Relaxed surfaces of Ti8O13 (R-3)

Miller indices refer to the conventional cell with roughly a = 7.7 Å, c = 14.0 Å. A slab's termination, or an adsorbate's site, needn't be the most stable one. Unless it was free, the lattice is the bulk crystal's, which may come from another functional.

A (11-23) slab with H added as an adsorbate (HO78Ti48, net moment 1 μB), relaxed in r2SCAN+U with the first 42 atoms held:
127
Lattice="13.0699 0 0 -4.7821 12.831 0 0 0 23.1509" pbc="T T F"
O -0.909 12.677 6.106
O 5.661 12.792 6.149
O 6.466 1.33 6.334
O 2.58 2.435 6.291
O -0.12 1.181 6.356
O 9.236 2.48 6.486
Ti 4.357 1.793 6.565
Ti 10.975 1.77 6.693
O -1.143 3.409 6.661
O 5.32 3.569 6.759
O 1.026 4.772 6.833
Ti 0.89 2.758 6.861
Ti 7.484 2.793 6.921
O 7.499 4.82 6.883
O 3.966 6.293 6.917
O 10.422 6.343 6.862
O -1.118 9.877 7.196
O 5.393 9.914 7.201
Ti -0.904 5.277 7.337
Ti 5.583 5.253 7.327
Ti 2.002 6.309 7.327
Ti 8.56 6.357 7.31
O -0.06 7.265 7.419
O 6.459 7.261 7.413
Ti -2.031 8.174 7.394
Ti 4.497 8.201 7.395
O 2.483 8.422 7.466
O 9.008 8.478 7.491
Ti 0.743 9.293 7.593
Ti 7.287 9.33 7.602
Ti -0.971 11.893 7.621
Ti 5.516 11.898 7.651
Ti 0.277 0.239 8.024
Ti 6.722 0.264 8.006
O 0.968 11.269 7.966
O 7.456 11.307 7.969
O -2.789 12.224 8.224
O 3.734 12.247 8.199
O 4.681 0.835 8.293
O 11.157 0.968 8.341
O 0.892 2.124 8.569
O 7.415 2.131 8.596
O 5.619 5.162 9.112
O -0.917 5.168 9.152
O 1.778 6.535 9.295
O 8.31 6.553 9.287
O 4.551 7.906 9.339
O -1.992 7.914 9.352
Ti -0.303 7.083 9.544
Ti 6.249 7.097 9.54
O 0.601 8.929 9.562
O 7.12 8.946 9.565
Ti 2.657 8.369 9.684
Ti 9.189 8.38 9.691
O 5.718 11.79 9.91
O -3.73 10.282 10.039
O 2.813 10.264 10.004
O -0.815 11.776 10.006
Ti 0.864 10.817 10.097
Ti 7.406 10.841 10.092
O 0.008 0.015 10.314
Ti -2.777 11.905 10.299
Ti 3.763 11.894 10.252
O 1.757 12.819 10.329
Ti 4.54 0.907 10.363
Ti 11.058 0.927 10.43
Ti 0.85 2.03 10.565
Ti 7.422 1.984 10.605
O 5.479 2.545 10.634
O 12 2.565 10.672
O 9.104 1.038 10.774
O 2.577 1.091 10.774
Ti 5.632 4.433 11
Ti -0.911 4.472 11.033
O 1.15 3.906 11.12
O 7.691 3.874 11.127
Ti 8.576 5.734 11.157
Ti 2.046 5.755 11.171
O 3.748 4.935 11.335
O 10.261 4.909 11.354
O -0.032 6.29 11.42
O 6.507 6.259 11.393
O 9.181 7.648 11.554
O 2.669 7.668 11.561
O 0.886 10.698 12.114
O 7.426 10.697 12.1
O 3.653 11.861 12.347
O -2.915 12.033 12.409
O 4.544 0.597 12.465
O 11.081 0.586 12.478
Ti 1.523 12.57 12.647
O 7.354 1.516 12.709
O 0.801 1.567 12.69
Ti 8.06 12.581 12.693
Ti 2.737 0.97 12.853
Ti 9.292 0.949 13.045
Ti 1.001 3.529 13.08
Ti 7.549 3.509 13.093
O 5.801 4.317 13.176
O -0.729 4.353 13.217
Ti 3.79 4.647 13.28
Ti 10.325 4.658 13.316
O 1.819 5.537 13.29
O 8.332 5.515 13.29
O 2.898 2.894 13.428
Ti -0.261 6.51 13.405
Ti 6.268 6.487 13.385
Ti 2.665 7.543 13.379
Ti 9.151 7.508 13.373
O 9.423 2.901 13.502
O -2.146 6.479 13.842
O 4.391 6.454 13.841
Ti 0.875 10.062 13.822
Ti 7.391 10.061 13.792
O 7.221 8.04 13.854
O 0.744 8.052 13.882
O 2.895 9.427 14.036
Ti 3.884 11.052 14.003
O 9.354 9.351 14.056
Ti -2.64 10.926 14.098
O 5.586 10.392 14.229
O 8.342 11.617 14.347
O 1.848 11.65 14.337
O -0.833 10.4 14.379
O 9.143 0.054 14.543
O 2.673 0.129 14.601
H 3.345 0.314 15.262

A (11-23) slab with H added as an adsorbate (HO78Ti48, net moment 1 μB), relaxed in r2SCAN+U with the first 42 atoms held:
127
Lattice="13.0699 0 0 -4.7821 12.831 0 0 0 23.1509" pbc="T T F"
O -0.909 12.677 6.106
O 5.661 12.792 6.149
O 6.466 1.33 6.334
O 2.58 2.435 6.291
O -0.12 1.181 6.356
O 9.236 2.48 6.486
Ti 4.357 1.793 6.565
Ti 10.975 1.77 6.693
O -1.143 3.409 6.661
O 5.32 3.569 6.759
O 1.026 4.772 6.833
Ti 0.89 2.758 6.861
Ti 7.484 2.793 6.921
O 7.499 4.82 6.883
O 3.966 6.293 6.917
O 10.422 6.343 6.862
O -1.118 9.877 7.196
O 5.393 9.914 7.201
Ti -0.904 5.277 7.337
Ti 5.583 5.253 7.327
Ti 2.002 6.309 7.327
Ti 8.56 6.357 7.31
O -0.06 7.265 7.419
O 6.459 7.261 7.413
Ti -2.031 8.174 7.394
Ti 4.497 8.201 7.395
O 2.483 8.422 7.466
O 9.008 8.478 7.491
Ti 0.743 9.293 7.593
Ti 7.287 9.33 7.602
Ti -0.971 11.893 7.621
Ti 5.516 11.898 7.651
Ti 0.277 0.239 8.024
Ti 6.722 0.264 8.006
O 0.968 11.269 7.966
O 7.456 11.307 7.969
O -2.789 12.224 8.224
O 3.734 12.247 8.199
O 4.681 0.835 8.293
O 11.157 0.968 8.341
O 0.892 2.124 8.569
O 7.415 2.131 8.596
O 5.616 5.163 9.114
O -0.913 5.162 9.151
O 1.78 6.532 9.296
O 8.311 6.553 9.29
O -1.992 7.904 9.35
O 4.553 7.905 9.337
Ti -0.301 7.077 9.544
Ti 6.251 7.097 9.539
O 0.602 8.926 9.56
O 7.119 8.946 9.562
Ti 2.657 8.366 9.68
Ti 9.192 8.385 9.684
O 5.715 11.792 9.911
O -3.736 10.28 10.026
O 2.821 10.264 10.003
O -0.807 11.76 9.991
Ti 0.872 10.816 10.083
Ti 7.404 10.843 10.084
O 13.067 0 10.347
Ti -2.762 11.906 10.278
Ti 3.76 11.9 10.25
O 1.763 12.821 10.333
Ti 4.534 0.91 10.365
Ti 11.055 0.938 10.429
Ti 0.885 2.009 10.585
Ti 7.417 1.995 10.608
O 5.48 2.555 10.639
O 2.572 1.057 10.715
O 12.014 2.556 10.675
O 9.103 1.045 10.781
Ti 5.625 4.442 11.011
Ti -0.898 4.455 11.034
O 1.166 3.894 11.141
O 7.692 3.886 11.136
Ti 2.049 5.75 11.177
Ti 8.585 5.74 11.162
O 3.752 4.943 11.365
O 10.272 4.913 11.358
O -0.028 6.285 11.417
O 6.511 6.277 11.399
O 2.66 7.673 11.557
O 9.202 7.658 11.556
O 0.899 10.682 12.106
O 7.405 10.71 12.1
O -2.9 11.865 12.403
O 3.641 11.867 12.352
O 4.572 0.58 12.453
O 11.07 0.594 12.487
Ti 1.503 12.58 12.642
O 0.81 1.521 12.709
O 7.357 1.531 12.714
Ti 8.041 12.588 12.671
Ti 2.756 0.94 12.947
Ti 9.281 0.964 13.047
Ti 1.037 3.516 13.111
Ti 7.543 3.524 13.102
O -0.718 4.347 13.215
O 5.808 4.357 13.189
Ti 3.782 4.673 13.33
Ti 10.345 4.651 13.313
O 8.349 5.541 13.292
O 1.809 5.585 13.305
Ti -0.246 6.506 13.4
Ti 6.271 6.514 13.381
Ti 9.193 7.527 13.365
Ti 2.65 7.573 13.376
O 9.425 2.91 13.506
O 2.872 2.998 13.591
O -2.135 6.476 13.842
O 4.407 6.517 13.84
Ti 0.847 10.076 13.802
Ti 7.339 10.063 13.789
O 0.718 8.083 13.882
O 7.27 8.072 13.873
O 9.455 9.406 14.006
O 2.866 9.45 14.039
Ti -2.694 11 14.028
Ti 3.843 11.079 14.006
O 5.571 10.4 14.219
O -0.95 10.421 14.257
O 1.816 11.658 14.34
O 8.328 11.596 14.354
O 9.12 0.065 14.549
O 2.52 0.034 14.761
H 2.782 0.323 15.636

A (11-23) slab with H added as an adsorbate (HO78Ti48, net moment 1 μB), relaxed in r2SCAN+U with the first 42 atoms held:
127
Lattice="13.0699 0 0 -4.7821 12.831 0 0 0 23.1509" pbc="T T F"
O -0.909 12.677 6.106
O 5.661 12.792 6.149
O 6.466 1.33 6.334
O 2.58 2.435 6.291
O -0.12 1.181 6.356
O 9.236 2.48 6.486
Ti 4.357 1.793 6.565
Ti 10.975 1.77 6.693
O -1.143 3.409 6.661
O 5.32 3.569 6.759
O 1.026 4.772 6.833
Ti 0.89 2.758 6.861
Ti 7.484 2.793 6.921
O 7.499 4.82 6.883
O 3.966 6.293 6.917
O 10.422 6.343 6.862
O -1.118 9.877 7.196
O 5.393 9.914 7.201
Ti -0.904 5.277 7.337
Ti 5.583 5.253 7.327
Ti 2.002 6.309 7.327
Ti 8.56 6.357 7.31
O -0.06 7.265 7.419
O 6.459 7.261 7.413
Ti -2.031 8.174 7.394
Ti 4.497 8.201 7.395
O 2.483 8.422 7.466
O 9.008 8.478 7.491
Ti 0.743 9.293 7.593
Ti 7.287 9.33 7.602
Ti -0.971 11.893 7.621
Ti 5.516 11.898 7.651
Ti 0.277 0.239 8.024
Ti 6.722 0.264 8.006
O 0.968 11.269 7.966
O 7.456 11.307 7.969
O -2.789 12.224 8.224
O 3.734 12.247 8.199
O 4.681 0.835 8.293
O 11.157 0.968 8.341
O 0.892 2.124 8.569
O 7.415 2.131 8.596
O 5.615 5.163 9.115
O -0.914 5.162 9.151
O 1.781 6.532 9.296
O 8.311 6.553 9.29
O 4.553 7.904 9.337
O -1.992 7.905 9.351
Ti -0.301 7.077 9.545
Ti 6.251 7.097 9.539
O 0.602 8.924 9.56
O 7.119 8.947 9.563
Ti 2.658 8.367 9.679
Ti 9.192 8.385 9.684
O 5.716 11.792 9.913
O -3.735 10.28 10.026
O 2.821 10.264 9.999
O -0.806 11.76 9.986
Ti 0.873 10.814 10.082
Ti 7.405 10.843 10.084
Ti -2.76 11.906 10.278
Ti 3.761 11.899 10.251
O 1.764 12.822 10.329
O -0.001 0.001 10.351
Ti 4.535 0.908 10.366
Ti 11.057 0.937 10.43
Ti 0.887 2.012 10.583
Ti 7.416 1.995 10.607
O 5.481 2.554 10.641
O 2.573 1.06 10.713
O 12.016 2.557 10.675
O 9.105 1.046 10.784
Ti 5.625 4.442 11.011
Ti -0.899 4.455 11.034
O 1.165 3.895 11.14
O 7.691 3.886 11.139
Ti 8.583 5.74 11.163
Ti 2.048 5.752 11.177
O 3.751 4.944 11.364
O 10.271 4.913 11.359
O -0.029 6.284 11.417
O 6.511 6.276 11.399
O 2.659 7.675 11.558
O 9.201 7.658 11.555
O 0.898 10.675 12.105
O 7.41 10.71 12.101
O 3.642 11.863 12.35
O -2.892 11.862 12.402
O 4.57 0.568 12.454
O 11.074 0.596 12.488
Ti 1.501 12.577 12.64
O 0.811 1.527 12.708
O 7.358 1.53 12.713
Ti 8.042 12.59 12.672
Ti 2.751 0.943 12.943
Ti 9.281 0.969 13.046
Ti 1.032 3.523 13.109
Ti 7.539 3.526 13.101
O -0.72 4.349 13.215
O 5.804 4.357 13.189
Ti 3.779 4.674 13.327
Ti 10.341 4.653 13.314
O 8.345 5.541 13.294
O 1.806 5.585 13.304
Ti -0.248 6.508 13.403
Ti 6.269 6.516 13.382
Ti 9.19 7.526 13.366
Ti 2.649 7.574 13.375
O 9.422 2.909 13.507
O 2.867 3.001 13.586
O -2.137 6.476 13.844
O 4.404 6.518 13.838
Ti 0.851 10.074 13.802
Ti 7.346 10.064 13.788
O 0.718 8.084 13.885
O 7.268 8.074 13.872
O 9.452 9.403 14.008
O 2.867 9.451 14.042
Ti -2.689 10.995 14.025
Ti 3.849 11.08 14.005
O 5.576 10.402 14.217
O -0.947 10.428 14.261
O 1.817 11.658 14.338
O 8.339 11.601 14.35
O 9.121 0.065 14.546
O 2.539 0.026 14.767
H 3.027 0.238 15.565

A (11-23) slab with H added as an adsorbate (HO78Ti48, net moment 1 μB), relaxed in r2SCAN+U with the first 42 atoms held:
127
Lattice="13.0699 0 0 -4.7821 12.831 0 0 0 23.1509" pbc="T T F"
O -0.909 12.677 6.106
O 5.661 12.792 6.149
O 6.466 1.33 6.334
O 2.58 2.435 6.291
O -0.12 1.181 6.356
O 9.236 2.48 6.486
Ti 4.357 1.793 6.565
Ti 10.975 1.77 6.693
O -1.143 3.409 6.661
O 5.32 3.569 6.759
O 1.026 4.772 6.833
Ti 0.89 2.758 6.861
Ti 7.484 2.793 6.921
O 7.499 4.82 6.883
O 3.966 6.293 6.917
O 10.422 6.343 6.862
O -1.118 9.877 7.196
O 5.393 9.914 7.201
Ti -0.904 5.277 7.337
Ti 5.583 5.253 7.327
Ti 2.002 6.309 7.327
Ti 8.56 6.357 7.31
O -0.06 7.265 7.419
O 6.459 7.261 7.413
Ti -2.031 8.174 7.394
Ti 4.497 8.201 7.395
O 2.483 8.422 7.466
O 9.008 8.478 7.491
Ti 0.743 9.293 7.593
Ti 7.287 9.33 7.602
Ti -0.971 11.893 7.621
Ti 5.516 11.898 7.651
Ti 0.277 0.239 8.024
Ti 6.722 0.264 8.006
O 0.968 11.269 7.966
O 7.456 11.307 7.969
O -2.789 12.224 8.224
O 3.734 12.247 8.199
O 4.681 0.835 8.293
O 11.157 0.968 8.341
O 0.892 2.124 8.569
O 7.415 2.131 8.596
O 5.618 5.162 9.113
O -0.913 5.16 9.152
O 1.782 6.53 9.294
O 8.316 6.559 9.293
O 4.553 7.898 9.336
O -1.989 7.902 9.351
Ti -0.296 7.078 9.547
Ti 6.251 7.094 9.537
O 0.606 8.926 9.56
O 7.118 8.942 9.564
Ti 2.662 8.374 9.689
Ti 9.194 8.385 9.684
O 5.717 11.795 9.918
O -3.746 10.281 10.02
O 2.831 10.267 10.009
O -0.807 11.754 9.993
Ti 0.884 10.823 10.075
Ti 7.391 10.831 10.095
O 0.003 0.012 10.322
O 6.538 0.005 10.308
Ti -2.759 11.894 10.273
Ti 3.752 11.921 10.284
Ti 4.535 0.903 10.381
Ti 11.048 0.933 10.418
Ti 0.906 2.013 10.566
Ti 7.419 2.006 10.603
O 5.473 2.553 10.647
O 9.101 1.068 10.718
O 12.029 2.546 10.684
O 2.573 1.027 10.779
Ti -0.9 4.447 11.029
Ti 5.635 4.438 11.001
O 1.172 3.885 11.125
O 7.698 3.904 11.126
Ti 2.052 5.737 11.163
Ti 8.593 5.76 11.173
O 3.753 4.923 11.357
O 10.282 4.933 11.355
O -0.016 6.267 11.417
O 6.509 6.279 11.398
O 2.666 7.649 11.559
O 9.215 7.687 11.574
O 0.952 10.67 12.088
O 7.378 10.701 12.129
O -2.919 11.851 12.373
O 3.575 11.995 12.393
O 4.529 0.569 12.475
O 11.052 0.554 12.455
Ti 8.016 12.638 12.55
O 0.843 1.514 12.69
O 7.323 1.558 12.717
Ti 1.53 12.573 12.66
Ti 2.763 0.934 13.033
Ti 9.233 0.905 13.054
Ti 1.017 3.511 13.089
Ti 7.565 3.521 13.089
O -0.722 4.333 13.216
O 5.818 4.345 13.179
Ti 3.799 4.628 13.306
Ti 10.33 4.653 13.311
O 1.825 5.501 13.291
O 8.357 5.574 13.293
Ti -0.259 6.487 13.404
Ti 6.27 6.47 13.376
Ti 2.649 7.505 13.377
Ti 9.205 7.586 13.384
O 2.898 2.877 13.5
O 9.422 2.938 13.49
O -2.139 6.487 13.845
O 4.405 6.452 13.845
O 7.253 8.052 13.832
Ti 0.949 10.026 13.766
Ti 7.322 9.988 13.8
O 0.734 8.013 13.897
O 2.862 9.369 14.037
Ti -2.546 11.028 14.001
O 9.348 9.533 14.103
O -0.931 10.317 14.149
Ti 3.882 11.021 14.139
O 5.71 10.346 14.435
O 1.761 11.607 14.359
O 8.195 11.798 14.432
O 2.604 0.006 14.555
O 9.219 0.102 14.577
H 7.898 12.302 15.196

A (11-23) slab with H added as an adsorbate (HO78Ti48, net moment 1 μB), relaxed in r2SCAN+U with the first 42 atoms held:
127
Lattice="13.0699 0 0 -4.7821 12.831 0 0 0 23.1509" pbc="T T F"
O -0.909 12.677 6.106
O 5.661 12.792 6.149
O 6.466 1.33 6.334
O 2.58 2.435 6.291
O -0.12 1.181 6.356
O 9.236 2.48 6.486
Ti 4.357 1.793 6.565
Ti 10.975 1.77 6.693
O -1.143 3.409 6.661
O 5.32 3.569 6.759
O 1.026 4.772 6.833
Ti 0.89 2.758 6.861
Ti 7.484 2.793 6.921
O 7.499 4.82 6.883
O 3.966 6.293 6.917
O 10.422 6.343 6.862
O -1.118 9.877 7.196
O 5.393 9.914 7.201
Ti -0.904 5.277 7.337
Ti 5.583 5.253 7.327
Ti 2.002 6.309 7.327
Ti 8.56 6.357 7.31
O -0.06 7.265 7.419
O 6.459 7.261 7.413
Ti -2.031 8.174 7.394
Ti 4.497 8.201 7.395
O 2.483 8.422 7.466
O 9.008 8.478 7.491
Ti 0.743 9.293 7.593
Ti 7.287 9.33 7.602
Ti -0.971 11.893 7.621
Ti 5.516 11.898 7.651
Ti 0.277 0.239 8.024
Ti 6.722 0.264 8.006
O 0.968 11.269 7.966
O 7.456 11.307 7.969
O -2.789 12.224 8.224
O 3.734 12.247 8.199
O 4.681 0.835 8.293
O 11.157 0.968 8.341
O 0.892 2.124 8.569
O 7.415 2.131 8.596
O 5.623 5.164 9.112
O -0.913 5.162 9.153
O 1.784 6.529 9.293
O 8.316 6.563 9.294
O 4.556 7.901 9.335
O -1.993 7.9 9.351
Ti -0.299 7.079 9.546
Ti 6.257 7.099 9.54
O 0.605 8.923 9.562
O 7.116 8.954 9.565
Ti 2.663 8.365 9.681
Ti 9.192 8.397 9.686
O 5.71 11.787 9.895
O -3.746 10.289 10.029
O 2.82 10.26 10.006
O -0.806 11.761 10
Ti 0.871 10.813 10.1
Ti 7.404 10.856 10.081
Ti 3.758 11.897 10.244
O 13.053 0.016 10.319
Ti -2.756 11.909 10.306
O 1.758 12.816 10.348
Ti 4.525 0.905 10.375
Ti 11.035 0.949 10.418
Ti 0.891 2.01 10.571
Ti 7.413 1.991 10.608
O 5.487 2.548 10.642
O 2.565 1.05 10.744
O 12.03 2.561 10.684
O 9.098 1.046 10.75
Ti 5.646 4.433 10.998
Ti -0.892 4.455 11.032
O 1.176 3.889 11.125
O 7.714 3.889 11.126
Ti 2.066 5.736 11.161
Ti 8.596 5.758 11.172
O 3.766 4.919 11.349
O 10.287 4.938 11.367
O -0.005 6.279 11.416
O 6.517 6.268 11.398
O 2.701 7.647 11.55
O 9.2 7.689 11.574
O 0.903 10.677 12.124
O 7.403 10.731 12.103
O 3.665 11.873 12.343
O 11.045 0.594 12.444
O -2.938 11.952 12.405
O 4.556 0.581 12.456
Ti 8.132 12.636 12.582
O 0.806 1.525 12.725
O 7.37 1.523 12.715
Ti 1.507 12.577 12.653
Ti 2.764 0.9 13.046
Ti 9.316 0.948 13.035
Ti 1.027 3.521 13.091
Ti 7.574 3.505 13.086
O 5.831 4.321 13.174
O -0.712 4.36 13.224
Ti 3.807 4.61 13.3
Ti 10.342 4.679 13.32
O 1.845 5.514 13.282
O 8.362 5.564 13.296
Ti -0.24 6.502 13.398
Ti 6.283 6.456 13.383
Ti 2.704 7.51 13.365
Ti 9.184 7.621 13.385
O 2.888 2.897 13.494
O 9.447 2.921 13.497
Ti 7.299 10.004 13.749
O -2.134 6.517 13.823
O 7.23 8.058 13.833
Ti 0.965 10.012 13.815
O 4.424 6.433 13.854
O 0.801 8.01 13.874
O 2.936 9.397 14.014
Ti 3.857 11.074 13.993
O 9.28 9.573 14.057
Ti -2.412 10.95 14.076
O 5.56 10.329 14.237
O 1.911 11.628 14.335
O 2.711 0.037 14.549
O 9.221 0.031 14.543
O -0.719 10.264 14.464
O 7.843 11.841 14.454
H 7.117 12.248 14.943

A (11-23) slab with H added as an adsorbate (HO78Ti48, net moment 1 μB), relaxed in r2SCAN+U with the first 42 atoms held:
127
Lattice="13.0699 0 0 -4.7821 12.831 0 0 0 23.1509" pbc="T T F"
O -0.909 12.677 6.106
O 5.661 12.792 6.149
O 6.466 1.33 6.334
O 2.58 2.435 6.291
O -0.12 1.181 6.356
O 9.236 2.48 6.486
Ti 4.357 1.793 6.565
Ti 10.975 1.77 6.693
O -1.143 3.409 6.661
O 5.32 3.569 6.759
O 1.026 4.772 6.833
Ti 0.89 2.758 6.861
Ti 7.484 2.793 6.921
O 7.499 4.82 6.883
O 3.966 6.293 6.917
O 10.422 6.343 6.862
O -1.118 9.877 7.196
O 5.393 9.914 7.201
Ti -0.904 5.277 7.337
Ti 5.583 5.253 7.327
Ti 2.002 6.309 7.327
Ti 8.56 6.357 7.31
O -0.06 7.265 7.419
O 6.459 7.261 7.413
Ti -2.031 8.174 7.394
Ti 4.497 8.201 7.395
O 2.483 8.422 7.466
O 9.008 8.478 7.491
Ti 0.743 9.293 7.593
Ti 7.287 9.33 7.602
Ti -0.971 11.893 7.621
Ti 5.516 11.898 7.651
Ti 0.277 0.239 8.024
Ti 6.722 0.264 8.006
O 0.968 11.269 7.966
O 7.456 11.307 7.969
O -2.789 12.224 8.224
O 3.734 12.247 8.199
O 4.681 0.835 8.293
O 11.157 0.968 8.341
O 0.892 2.124 8.569
O 7.415 2.131 8.596
O 5.615 5.163 9.114
O -0.916 5.163 9.151
O 1.78 6.531 9.295
O 8.311 6.552 9.289
O 4.552 7.905 9.337
O -1.991 7.906 9.351
Ti -0.302 7.078 9.545
Ti 6.249 7.096 9.539
O 0.602 8.925 9.56
O 7.118 8.945 9.562
Ti 2.657 8.365 9.679
Ti 9.19 8.381 9.684
O 5.715 11.792 9.911
O -3.736 10.277 10.021
O 2.822 10.263 9.998
O -0.804 11.761 9.991
Ti 0.874 10.815 10.081
Ti 7.402 10.841 10.084
Ti 3.76 11.9 10.25
O 13.067 0 10.346
Ti -2.764 11.898 10.272
O 1.762 12.822 10.33
Ti 4.536 0.905 10.368
Ti 11.052 0.938 10.426
Ti 0.881 2.006 10.592
Ti 7.415 1.997 10.606
O 5.476 2.554 10.633
O 2.568 1.051 10.738
O 12.011 2.557 10.673
O 9.1 1.046 10.776
Ti 5.622 4.441 11.012
Ti -0.901 4.455 11.033
O 1.163 3.892 11.133
O 7.688 3.886 11.138
Ti 2.048 5.748 11.175
Ti 8.582 5.741 11.164
O 3.747 4.937 11.364
O 10.269 4.912 11.358
O -0.03 6.283 11.417
O 6.508 6.276 11.398
O 2.656 7.671 11.557
O 9.198 7.659 11.556
O 0.909 10.684 12.102
O 7.405 10.706 12.1
O 3.641 11.867 12.349
O -2.896 11.856 12.383
O 4.585 0.583 12.46
O 11.064 0.596 12.482
Ti 1.515 12.579 12.642
O 0.782 1.515 12.723
O 7.359 1.534 12.711
Ti 8.032 12.589 12.664
Ti 2.765 0.928 12.928
Ti 9.279 0.97 13.048
Ti 1.027 3.512 13.1
Ti 7.539 3.528 13.104
O -0.721 4.345 13.214
O 5.802 4.357 13.189
Ti 3.776 4.665 13.329
Ti 10.34 4.656 13.313
O 8.345 5.541 13.292
O 1.803 5.578 13.301
Ti -0.248 6.506 13.4
Ti 6.261 6.516 13.381
Ti 9.185 7.531 13.368
Ti 2.644 7.571 13.374
O 9.422 2.912 13.508
O 2.867 2.986 13.571
O -2.137 6.478 13.84
O 4.397 6.513 13.837
Ti 0.851 10.08 13.797
Ti 7.341 10.065 13.79
O 0.711 8.088 13.882
O 7.259 8.071 13.868
O 2.867 9.449 14.032
O 9.425 9.418 14.014
Ti -2.697 11.008 14.015
Ti 3.847 11.078 14.005
O 5.569 10.399 14.224
O -0.954 10.459 14.227
O 1.826 11.654 14.338
O 8.319 11.616 14.355
O 9.123 0.064 14.546
O 2.441 0.034 14.776
H 1.805 0.419 15.385
